Relaxed structures from a DFT study of Cr on Si's site in Si (Fd-3m)

They can include metastable forms and reference structures, such as a clean host or a free molecule. Learned potentials proposed many of the starting structures, and made any amorphous part.

A periodic cell (CrSi255, charge -1, net moment 3 μB), relaxed in DD-r2SCAN (8.5% exact exchange):
256
Lattice="-10.8755 10.8755 10.8755 10.8755 -10.8755 10.8755 10.8755 10.8755 -10.8755" pbc="T T T"
Si 9.517 9.517 -9.516
Si 10.878 8.159 -8.156
Si 8.156 10.875 -8.157
Si 9.52 6.801 -6.796
Si 6.796 9.516 -6.797
Si 6.803 14.943 -6.795
Si 5.437 5.437 -5.436
Si 10.872 5.435 -5.436
Si 8.156 8.157 -5.437
Si 13.593 8.155 -5.436
Si 8.161 13.587 -5.439
Si 5.445 16.299 -5.439
Si 14.955 4.077 -4.077
Si 6.796 6.796 -4.077
Si 12.233 6.795 -4.077
Si 4.077 9.515 -4.078
Si 9.517 9.515 -4.077
Si 6.797 12.232 -4.079
Si 4.079 14.948 -4.071
Si 10.874 2.718 -2.719
Si 2.72 5.436 -2.718
Si 8.157 5.439 -2.715
Si 13.595 5.437 -2.717
Si 5.437 8.157 -2.719
Si 10.877 8.157 -2.716
Si 2.718 10.873 -2.716
Si 8.155 10.875 -2.722
Si 5.438 13.589 -2.717
Si 2.717 16.256 -2.661
Si 14.955 1.361 -1.36
Si 1.358 4.079 -1.359
Si 6.794 4.076 -1.361
Si 12.233 4.078 -1.36
Si 4.08 6.796 -1.358
Si 9.518 6.798 -1.354
Si 1.358 9.514 -1.356
Si 6.798 9.514 -1.361
Si 4.079 12.229 -1.354
Si 4.079 17.665 -1.353
Si 1.358 14.913 -1.319
Si 0.001 0 -0.002
Si 5.437 0.001 0
Si 10.872 0.001 -0.003
Si 16.312 -0.001 0.001
Si 2.72 2.719 -0.001
Si 8.157 2.722 0.001
Si 13.595 2.72 0
Si -0.001 5.438 0.001
Si 5.443 5.44 0.003
Si 10.884 5.442 0.004
Si 16.306 5.44 0.002
Si 2.72 8.156 0.002
Si 8.163 8.167 0.001
Si -0.004 10.871 0.005
Si 5.442 10.873 0.002
Si 2.72 13.567 0.027
Si -0.001 16.307 0.007
Si 2.718 19.03 0.001
Si 4.076 -1.359 1.359
Si 9.52 -1.359 1.364
Si 14.952 -1.359 1.359
Si 1.357 1.362 1.358
Si 6.796 1.36 1.359
Si 12.233 1.361 1.357
Si 17.672 1.36 1.359
Si 4.08 4.079 1.359
Si 9.518 4.083 1.361
Si 14.947 4.082 1.365
Si 1.358 6.798 1.361
Si 6.809 6.799 1.362
Si 12.225 6.812 1.374
Si 4.082 9.513 1.362
Si 9.533 9.512 1.366
Si 1.356 12.218 1.377
Si 6.802 12.232 1.363
Si 4.079 14.948 1.366
Si -1.362 14.952 1.364
Si 1.359 17.671 1.361
Si 5.435 -2.718 2.72
Si 10.878 -2.719 2.721
Si 16.311 -2.719 2.721
Si 2.717 0.002 2.718
Si 8.156 0.001 2.719
Si 13.593 0.001 2.717
Si -0.003 2.722 2.718
Si 5.437 2.719 2.72
Si 10.877 2.721 2.719
Si 16.312 2.719 2.718
Si 2.72 5.439 2.718
Si 8.163 5.439 2.73
Si 13.591 5.445 2.726
Si -0.005 8.157 2.719
Si 5.447 8.157 2.72
Si 10.89 8.184 2.747
Si 2.722 10.867 2.727
Si 8.17 10.877 2.717
Si -0.004 13.59 2.724
Si 5.442 13.592 2.722
Si -2.715 16.32 2.721
Si 2.718 16.311 2.721
Si 4.077 -4.079 4.079
Si 9.517 -4.079 4.08
Si 14.952 -4.079 4.079
Si 1.362 -1.359 4.079
Si 6.796 -1.359 4.079
Si 12.237 -1.359 4.079
Si -1.356 1.355 4.078
Si 4.077 1.36 4.078
Si 9.517 1.36 4.077
Si 14.952 1.36 4.078
Si 1.358 4.081 4.077
Si 6.798 4.077 4.076
Si 12.234 4.08 4.082
Si -1.368 6.799 4.077
Si 4.082 6.799 4.076
Si 9.533 6.804 4.075
Si 14.944 6.786 4.11
Si 1.356 9.516 4.079
Si 6.81 9.516 4.079
Si -1.368 12.233 4.081
Si 4.082 12.233 4.081
Si -4.072 14.965 4.076
Si 1.358 14.951 4.081
Si 5.437 -5.437 5.437
Si 8.156 -2.72 5.438
Si 13.593 -2.72 5.44
Si 0.002 -0.002 5.438
Si 5.435 -0.001 5.438
Si 10.878 0 5.436
Si 16.311 0 5.437
Si 2.718 2.721 5.436
Si 8.155 2.716 5.438
Si 13.594 2.718 5.44
Si -0.004 5.442 5.433
Si 5.442 5.44 5.436
Si 10.874 5.432 5.448
Si -2.73 8.158 5.437
Si 2.722 8.165 5.43
Si 8.17 8.155 5.44
Si 10.89 10.848 5.411
Si -0.005 10.875 5.438
Si 5.447 10.875 5.437
Si -2.731 13.59 5.44
Si 2.72 13.593 5.439
Si 13.584 8.029 5.565
Si 6.796 -4.079 6.798
Si 12.233 -4.08 6.8
Si 4.077 -1.36 6.798
Si 9.52 -1.36 6.793
Si 1.359 1.361 6.796
Si 6.797 1.358 6.794
Si 12.235 1.358 6.799
Si -1.362 4.08 6.793
Si 4.079 4.084 6.791
Si 9.514 4.072 6.799
Si -4.084 6.795 6.799
Si 1.356 6.814 6.78
Si 6.802 6.8 6.794
Si -6.807 9.484 6.808
Si -1.368 9.518 6.795
Si 4.082 9.519 6.795
Si 9.533 9.52 6.791
Si -4.103 12.224 6.786
Si 1.358 12.234 6.796
Si 6.809 12.233 6.796
Si -1.366 14.95 6.798
Si 12.231 6.714 6.88
Si 8.161 -0.002 8.15
Si 2.72 5.465 8.13
Si 8.157 -5.441 8.156
Si 5.437 -2.72 8.157
Si 10.872 -2.72 8.16
Si 2.718 0.002 8.156
Si -0.001 2.725 8.151
Si 5.438 2.721 8.151
Si 10.874 2.713 8.163
Si -2.721 5.438 8.156
Si 8.157 5.437 8.157
Si 10.874 8.146 8.162
Si -5.43 8.158 8.171
Si -0.004 8.161 8.152
Si 5.442 8.159 8.155
Si -2.731 10.877 8.153
Si 2.72 10.876 8.155
Si 8.163 10.865 8.156
Si -5.445 13.592 8.155
Si 5.443 13.592 8.154
Si 6.794 -6.795 9.518
Si 4.071 -4.073 9.52
Si 9.51 -4.078 9.52
Si 1.358 -1.356 9.518
Si 6.803 -1.357 9.505
Si -1.361 1.361 9.51
Si 4.079 1.367 9.51
Si 9.514 1.355 9.518
Si -4.079 4.077 9.518
Si 1.358 4.119 9.476
Si 6.796 4.08 9.515
Si -1.362 6.801 9.515
Si 4.079 6.803 9.511
Si 9.514 6.795 9.523
Si -4.072 9.514 9.527
Si 1.358 9.518 9.513
Si 6.798 9.518 9.518
Si 12.234 9.512 9.515
Si -6.804 12.229 9.512
Si -1.366 12.235 9.512
Si 2.718 2.776 10.819
Si 8.157 -8.158 10.873
Si 2.716 -2.713 10.883
Si 8.145 -2.721 10.88
Si -0.002 0.01 10.87
Si 5.445 -0.002 10.861
Si -2.718 2.719 10.875
Si 8.154 2.718 10.876
Si -5.437 5.436 10.881
Si -0.001 5.444 10.869
Si 5.438 5.443 10.874
Si -2.715 8.158 10.883
Si 2.718 8.159 10.873
Si 8.155 8.157 10.879
Si 9.51 -6.793 12.235
Si 6.773 -4.067 12.246
Si 9.507 -1.361 12.237
Si 4.069 -1.328 12.224
Si 1.355 1.442 12.152
Si 6.791 1.361 12.233
Si -1.361 4.085 12.233
Si 4.079 4.084 12.228
Si -4.079 6.798 12.238
Si 1.359 6.799 12.233
Si 6.797 6.8 12.236
Si 2.709 0.127 13.467
Si 8.145 -5.434 13.593
Si 5.4 -2.708 13.606
Si 8.146 -0.001 13.596
Si -0.002 2.724 13.585
Si 5.445 2.733 13.596
Si -2.721 5.441 13.595
Si 2.718 5.438 13.593
Si 4.069 1.37 14.922
Cr 1.547 -1.359 14.954
Si 6.78 -1.359 14.954
Si -1.343 1.353 14.958
Si -4.078 4.08 14.956
Si 1.358 4.077 14.95
Si 5.4 -0.011 16.302
Si -2.712 2.718 16.303
Si 2.716 2.711 16.307
Si 0.001 5.435 16.313
Si 1.349 1.345 17.658
Si -1.358 4.073 17.672
Si 4.071 4.074 17.667
Si 2.716 -0.006 19.025
Si 0.008 2.715 19.029
Si -1.358 1.358 20.387

A periodic cell (CrSi255, net moment 2 μB), relaxed in r2SCAN:
256
Lattice="-10.8885 10.8885 10.8885 10.8885 -10.8885 10.8885 10.8885 10.8885 -10.8885" pbc="T T T"
Si 9.527 9.528 -9.527
Si 10.89 8.168 -8.167
Si 8.166 10.888 -8.166
Si 9.53 6.809 -6.805
Si 6.804 9.527 -6.806
Si 5.443 5.444 -5.444
Si 10.888 5.444 -5.445
Si 8.165 8.166 -5.445
Si 4.082 4.092 -4.075
Si 9.527 4.083 -4.083
Si 6.805 6.805 -4.083
Si 12.249 6.804 -4.084
Si 4.082 9.527 -4.083
Si 9.526 9.527 -4.084
Si 6.801 12.25 -4.086
Si 4.083 14.971 -4.082
Si 5.443 2.722 -2.722
Si 10.888 2.721 -2.722
Si 16.331 2.722 -2.722
Si 8.166 5.444 -2.722
Si 13.608 5.438 -2.728
Si 2.72 5.45 -2.716
Si 5.443 8.166 -2.722
Si 10.888 8.166 -2.723
Si 2.722 10.888 -2.722
Si 8.16 10.887 -2.728
Si 5.444 13.61 -2.722
Si 2.723 16.327 -2.716
Si 4.083 1.361 -1.361
Si 9.53 1.361 -1.357
Si 14.971 1.361 -1.361
Si 1.36 4.084 -1.36
Si 6.805 4.083 -1.361
Si 12.248 4.082 -1.362
Si 4.083 6.809 -1.357
Si 9.527 6.806 -1.36
Si 14.97 6.797 -1.369
Si 1.361 9.528 -1.361
Si 6.804 9.527 -1.362
Si 4.083 12.249 -1.361
Si 9.519 12.249 -1.369
Si 1.36 14.968 -1.357
Si -0.001 0 0
Si 5.444 0 0
Si 10.89 -0.001 0.002
Si 16.33 0.001 0.002
Si 2.721 2.722 0
Si 8.165 2.721 0
Si 13.61 2.722 0
Si -0.001 5.445 0.001
Si 5.443 5.444 0
Si 10.888 5.443 0
Si 2.721 8.168 0.002
Si 8.165 8.166 0
Si 13.607 8.157 -0.009
Si -0.001 10.889 0
Si 5.444 10.888 0
Si 10.879 10.885 -0.009
Si 2.722 13.608 0.002
Si 0 16.333 0
Si 4.082 -1.36 1.361
Si 9.527 -1.361 1.362
Si 14.97 -1.362 1.362
Si 1.361 1.36 1.361
Si 6.805 1.361 1.361
Si 12.25 1.362 1.362
Si 17.693 1.361 1.362
Si -1.358 4.08 1.361
Si 4.082 4.083 1.361
Si 9.526 4.082 1.361
Si 14.971 4.083 1.361
Si 1.361 6.806 1.362
Si 6.804 6.804 1.361
Si 12.249 6.803 1.361
Si -1.361 9.527 1.361
Si 4.083 9.528 1.362
Si 9.525 9.527 1.361
Si 1.36 12.249 1.362
Si 6.804 12.25 1.361
Si -1.361 14.972 1.361
Si 4.083 14.971 1.362
Si 1.361 17.694 1.361
Si 5.442 -2.72 2.723
Si 10.888 -2.722 2.722
Si 16.332 -2.722 2.722
Si 2.722 0 2.722
Si 8.166 0 2.722
Si 13.61 0 2.722
Si 0.002 2.72 2.723
Si 5.442 2.72 2.722
Si 10.888 2.722 2.722
Si 16.332 2.722 2.722
Si -2.717 5.438 2.724
Si 2.722 5.444 2.722
Si 8.16 5.438 2.721
Si 13.61 5.444 2.722
Si -0.001 8.166 2.722
Si 5.444 8.166 2.722
Si 10.879 8.157 2.719
Si -2.722 10.888 2.722
Si 2.722 10.888 2.722
Si 8.165 10.888 2.722
Si -0.001 13.611 2.722
Si 5.444 13.611 2.722
Si -2.717 16.339 2.721
Si 2.722 16.333 2.722
Si 4.082 -4.083 4.083
Si 9.526 -4.082 4.084
Si 14.971 -4.083 4.083
Si 1.361 -1.36 4.084
Si 6.805 -1.361 4.083
Si 12.25 -1.362 4.083
Si -1.361 1.361 4.083
Si 4.082 1.36 4.084
Si 9.527 1.361 4.083
Si 14.97 1.362 4.083
Si -4.083 4.082 4.084
Si 1.361 4.083 4.083
Si 6.801 4.08 4.084
Si 12.249 4.083 4.083
Si -1.361 6.804 4.084
Si 4.083 6.806 4.083
Si 9.519 6.797 4.083
Si 14.971 6.803 4.083
Si -4.082 9.527 4.083
Si 1.36 9.528 4.083
Si 6.804 9.527 4.083
Si 12.216 9.494 4.117
Si -1.361 12.25 4.083
Si 4.083 12.249 4.083
Si 9.525 12.25 4.083
Si -4.075 14.98 4.082
Si 1.361 14.971 4.083
Si 5.443 -5.444 5.444
Si 10.888 -5.443 5.445
Si 2.721 -2.722 5.445
Si 8.165 -2.721 5.444
Si 13.61 -2.722 5.445
Si -0.001 0 5.445
Si 5.444 0 5.445
Si 10.89 0.001 5.442
Si 16.33 -0.001 5.442
Si -2.722 2.721 5.445
Si 2.722 2.722 5.445
Si 8.166 2.722 5.444
Si 13.61 2.722 5.445
Si -5.445 5.443 5.445
Si 0 5.444 5.444
Si 5.444 5.445 5.444
Si 10.888 5.445 5.444
Si -2.722 8.166 5.445
Si 2.722 8.168 5.442
Si 8.166 8.167 5.444
Si -0.001 10.888 5.445
Si 5.444 10.889 5.445
Si -2.723 13.61 5.444
Si 2.721 13.609 5.442
Si 13.613 8.157 5.454
Si -5.435 10.885 5.454
Si 10.879 10.892 5.454
Si 9.527 -6.806 6.805
Si 6.805 -4.083 6.806
Si 12.249 -4.082 6.806
Si 4.083 -1.361 6.805
Si 9.53 -1.361 6.802
Si 1.36 1.361 6.805
Si 6.806 1.362 6.805
Si 12.25 1.361 6.805
Si -1.362 4.083 6.806
Si 4.083 4.084 6.805
Si 9.527 4.083 6.806
Si -4.084 6.806 6.805
Si 1.36 6.809 6.802
Si 6.805 6.805 6.806
Si 12.25 6.797 6.814
Si -6.806 9.527 6.808
Si -1.361 9.527 6.806
Si 4.083 9.528 6.805
Si 9.518 9.528 6.814
Si -4.075 12.249 6.814
Si 1.361 12.249 6.805
Si 6.804 12.25 6.806
Si 4.083 14.968 6.802
Si 10.888 -8.166 8.168
Si 8.166 -5.444 8.166
Si 5.443 -2.722 8.167
Si 10.888 -2.721 8.167
Si 2.722 0 8.166
Si 8.172 0.002 8.161
Si 0 2.722 8.167
Si 5.444 2.722 8.165
Si 10.889 2.722 8.166
Si -2.723 5.444 8.166
Si 8.166 5.444 8.167
Si 2.723 5.45 8.161
Si -5.445 8.166 8.168
Si 0 8.166 8.167
Si 5.444 8.167 8.166
Si 10.888 8.167 8.166
Si -8.167 10.888 8.167
Si -2.717 10.887 8.172
Si 2.722 10.888 8.167
Si 8.16 10.89 8.173
Si 9.526 -9.527 9.529
Si 6.805 -6.805 9.528
Si 9.527 -4.083 9.528
Si 1.361 -1.361 9.526
Si 6.813 -1.36 9.519
Si 4.083 1.361 9.526
Si 9.528 1.361 9.527
Si -4.083 4.083 9.528
Si 1.361 4.091 9.519
Si 6.804 4.083 9.528
Si -6.805 6.805 9.529
Si -1.362 6.805 9.528
Si 4.083 6.806 9.527
Si 9.527 6.805 9.527
Si -9.528 9.527 9.528
Si -4.083 9.527 9.529
Si 1.361 9.527 9.528
Si 6.801 9.527 9.531
Si 8.165 -8.166 10.889
Si 5.443 -5.444 10.889
Si 8.165 -2.722 10.889
Si 5.453 0.003 10.879
Si -2.722 2.722 10.889
Si 2.725 2.731 10.879
Si 8.167 2.722 10.889
Si -5.445 5.444 10.889
Si 0 5.444 10.889
Si 5.444 5.445 10.889
Si -8.167 8.166 10.889
Si -2.722 8.166 10.889
Si 2.722 8.166 10.888
Si 8.166 8.167 10.889
Si 4.116 -1.394 12.217
Si 1.327 1.394 12.217
Si 6.807 1.361 12.25
Si 4.083 4.085 12.25
Si -4.087 6.809 12.25
Si 1.36 6.806 12.25
Si 6.806 6.806 12.249
Si 6.813 -4.092 12.251
Si -1.37 4.092 12.251
Si 5.453 -2.731 13.614
Cr 2.721 0 13.611
Si -0.01 2.731 13.614
Si 5.453 2.731 13.607
Si 2.722 5.445 13.611
Si -2.729 5.45 13.612
Si 4.116 1.394 15.005
Si -4.085 4.084 14.972
Si 1.36 4.085 14.972
Si -2.724 2.722 16.333
Si 2.718 2.731 16.342
Si 1.361 1.361 17.696

A periodic cell (CrSi255, charge -1, net moment 3 μB), relaxed in r2SCAN:
256
Lattice="-10.8885 10.8885 10.8885 10.8885 -10.8885 10.8885 10.8885 10.8885 -10.8885" pbc="T T T"
Si 9.528 9.529 -9.528
Si 10.89 8.168 -8.166
Si 8.166 10.888 -8.167
Si 9.531 6.809 -6.804
Si 6.805 9.527 -6.805
Si 6.81 14.962 -6.803
Si 5.443 5.444 -5.442
Si 10.886 5.442 -5.443
Si 8.166 8.166 -5.443
Si 13.609 8.165 -5.443
Si 8.17 13.604 -5.446
Si 5.45 16.32 -5.446
Si 14.973 4.082 -4.082
Si 6.805 6.805 -4.082
Si 12.248 6.803 -4.082
Si 4.081 9.527 -4.083
Si 9.528 9.526 -4.082
Si 6.805 12.246 -4.084
Si 4.083 14.966 -4.076
Si 10.887 2.722 -2.722
Si 2.723 5.443 -2.721
Si 8.167 5.445 -2.719
Si 13.611 5.443 -2.721
Si 5.443 8.167 -2.722
Si 10.89 8.166 -2.719
Si 2.721 10.887 -2.719
Si 8.165 10.888 -2.724
Si 5.445 13.606 -2.72
Si 2.721 16.278 -2.667
Si 14.973 1.362 -1.362
Si 1.359 4.083 -1.361
Si 6.803 4.081 -1.363
Si 12.248 4.083 -1.361
Si 4.084 6.804 -1.36
Si 9.529 6.806 -1.356
Si 1.359 9.526 -1.358
Si 6.806 9.525 -1.362
Si 4.084 12.244 -1.356
Si 4.083 17.687 -1.355
Si 1.36 14.933 -1.322
Si 5.443 0.002 0
Si 10.886 0.001 -0.002
Si 16.332 -0.001 0
Si 2.723 2.723 -0.001
Si 8.167 2.725 0.001
Si 13.611 2.723 -0.001
Si -0.001 5.445 0.001
Si 5.45 5.447 0.003
Si 10.897 5.449 0.005
Si 16.326 5.446 0.002
Si 2.723 8.166 0.002
Si 8.173 8.177 0.002
Si -0.004 10.884 0.005
Si 5.448 10.886 0.002
Si 2.723 13.585 0.026
Si -0.001 16.327 0.006
Si 2.721 19.053 0.001
Si 4.081 -1.36 1.361
Si 9.531 -1.361 1.365
Si 14.97 -1.36 1.361
Si 1.359 1.363 1.36
Si 6.805 1.362 1.361
Si 12.248 1.362 1.359
Si 17.693 1.362 1.36
Si 4.084 4.084 1.36
Si 9.529 4.088 1.362
Si 14.965 4.087 1.367
Si 1.359 6.806 1.362
Si 6.817 6.807 1.363
Si 12.24 6.821 1.377
Si 4.087 9.525 1.364
Si 9.545 9.524 1.369
Si 1.358 12.233 1.378
Si 6.811 12.246 1.365
Si -1.363 14.97 1.365
Si 4.084 14.967 1.367
Si 1.361 17.692 1.362
Si 5.442 -2.721 2.723
Si 10.89 -2.722 2.724
Si 16.33 -2.722 2.724
Si 2.721 0.002 2.721
Si 8.166 0.001 2.723
Si 13.609 0.001 2.721
Si -0.003 2.725 2.721
Si 5.443 2.722 2.723
Si 10.89 2.724 2.723
Si 16.331 2.723 2.721
Si 2.723 5.446 2.722
Si 8.173 5.446 2.733
Si 13.607 5.452 2.728
Si -0.005 8.166 2.722
Si 5.453 8.167 2.723
Si 2.725 10.881 2.73
Si 8.18 10.89 2.721
Si -0.004 13.606 2.727
Si 5.448 13.609 2.724
Si -2.719 16.339 2.724
Si 2.721 16.33 2.724
Si 10.907 8.198 2.754
Si 4.081 -4.083 4.084
Si 9.528 -4.084 4.085
Si 14.97 -4.084 4.084
Si 1.363 -1.361 4.083
Si 6.805 -1.361 4.083
Si 12.251 -1.361 4.083
Si -1.358 1.357 4.083
Si 4.081 1.361 4.083
Si 9.528 1.362 4.082
Si 14.97 1.362 4.083
Si 1.359 4.086 4.082
Si 6.806 4.082 4.081
Si 12.248 4.085 4.087
Si -1.37 6.807 4.082
Si 4.087 6.808 4.081
Si 9.545 6.813 4.08
Si 14.961 6.796 4.113
Si 1.358 9.527 4.083
Si 6.819 9.527 4.083
Si -1.37 12.248 4.085
Si 4.087 12.247 4.086
Si -4.079 14.981 4.081
Si 1.359 14.969 4.085
Si 5.443 -5.444 5.444
Si 8.166 -2.723 5.444
Si 13.609 -2.723 5.446
Si 0.002 -0.002 5.445
Si 5.442 -0.001 5.444
Si 10.89 0 5.443
Si 16.33 0 5.443
Si 2.721 2.724 5.443
Si 8.165 2.72 5.445
Si 13.61 2.722 5.446
Si -0.004 5.449 5.44
Si 5.448 5.446 5.442
Si -2.733 8.168 5.443
Si 2.725 8.174 5.437
Si 8.18 8.165 5.446
Si -0.005 10.888 5.444
Si 5.453 10.887 5.443
Si 10.907 10.857 5.413
Si -2.733 13.607 5.446
Si 2.723 13.609 5.445
Si 10.887 5.44 5.454
Si 13.595 8.05 5.561
Si 6.805 -4.084 6.806
Si 12.248 -4.085 6.808
Si 4.081 -1.362 6.806
Si 9.531 -1.362 6.802
Si 1.361 1.363 6.804
Si 6.805 1.36 6.802
Si 12.25 1.36 6.807
Si -1.363 4.085 6.802
Si 4.084 4.088 6.8
Si 9.526 4.077 6.807
Si -4.089 6.803 6.807
Si 1.358 6.822 6.789
Si 6.811 6.809 6.802
Si -6.816 9.498 6.814
Si -1.37 9.529 6.804
Si 4.087 9.53 6.803
Si 9.545 9.531 6.798
Si -4.106 12.239 6.795
Si 1.359 12.249 6.805
Si 6.817 12.247 6.803
Si -1.367 14.968 6.806
Si 12.247 6.727 6.883
Si 2.723 5.47 8.141
Si 8.167 -5.448 8.166
Si 5.443 -2.724 8.167
Si 10.886 -2.723 8.169
Si 2.721 0.002 8.166
Si 8.17 -0.002 8.16
Si -0.001 2.728 8.161
Si 5.445 2.724 8.162
Si 10.887 2.716 8.173
Si -2.724 5.445 8.166
Si 8.167 5.444 8.167
Si -5.438 8.168 8.179
Si -0.004 8.171 8.162
Si 5.448 8.168 8.165
Si 10.887 8.157 8.171
Si -2.733 10.89 8.163
Si 2.723 10.889 8.165
Si 8.173 10.878 8.165
Si -5.451 13.609 8.165
Si 5.45 13.608 8.164
Si 6.803 -6.803 9.53
Si 4.076 -4.078 9.532
Si 9.521 -4.083 9.531
Si 1.36 -1.358 9.529
Si 6.81 -1.359 9.518
Si -1.362 1.362 9.522
Si 4.083 1.368 9.522
Si 9.525 1.357 9.529
Si -4.084 4.082 9.529
Si 1.36 4.122 9.489
Si 6.805 4.084 9.526
Si -1.363 6.809 9.526
Si 4.084 6.811 9.523
Si 9.526 6.804 9.533
Si -4.079 9.525 9.537
Si 1.359 9.529 9.525
Si 6.806 9.529 9.529
Si 12.248 9.524 9.526
Si -6.812 12.244 9.524
Si -1.367 12.25 9.524
Si 2.721 2.777 10.834
Si 8.167 -8.167 10.885
Si 2.719 -2.716 10.896
Si 8.155 -2.724 10.892
Si -0.001 0.01 10.884
Si 5.45 -0.002 10.876
Si -2.721 2.722 10.889
Si 8.164 2.721 10.889
Si -5.444 5.442 10.894
Si 5.445 5.449 10.887
Si -0.001 5.45 10.883
Si -2.719 8.168 10.895
Si 2.721 8.168 10.886
Si 8.165 8.166 10.891
Si -10.887 10.888 10.886
Si 9.521 -6.802 12.25
Si 4.072 -1.332 12.241
Si 1.359 1.439 12.172
Si 6.8 1.363 12.248
Si -1.362 4.089 12.248
Si 4.083 4.089 12.243
Si 1.361 6.806 12.248
Si 6.782 -4.073 12.26
Si 9.519 -1.363 12.252
Si -4.084 6.806 12.253
Si 6.805 6.808 12.251
Si 2.707 0.116 13.494
Si 8.155 -5.441 13.609
Si 5.409 -2.712 13.621
Si 8.156 -0.001 13.612
Si -0.001 2.727 13.601
Si 5.45 2.734 13.612
Si -2.723 5.447 13.611
Si 2.721 5.445 13.609
Si 4.072 1.37 14.943
Cr 1.537 -1.361 14.972
Si 6.789 -1.361 14.972
Si -1.343 1.354 14.976
Si -4.082 4.084 14.974
Si 1.36 4.081 14.968
Si 5.409 -0.01 16.323
Si -2.715 2.72 16.322
Si 2.719 2.715 16.327
Si 0.001 5.442 16.333
Si 1.351 1.345 17.678
Si -1.359 4.078 17.693
Si 4.076 4.079 17.689
Si 2.719 -0.006 19.048
Si 0.008 2.717 19.05
Si -1.359 1.36 20.411
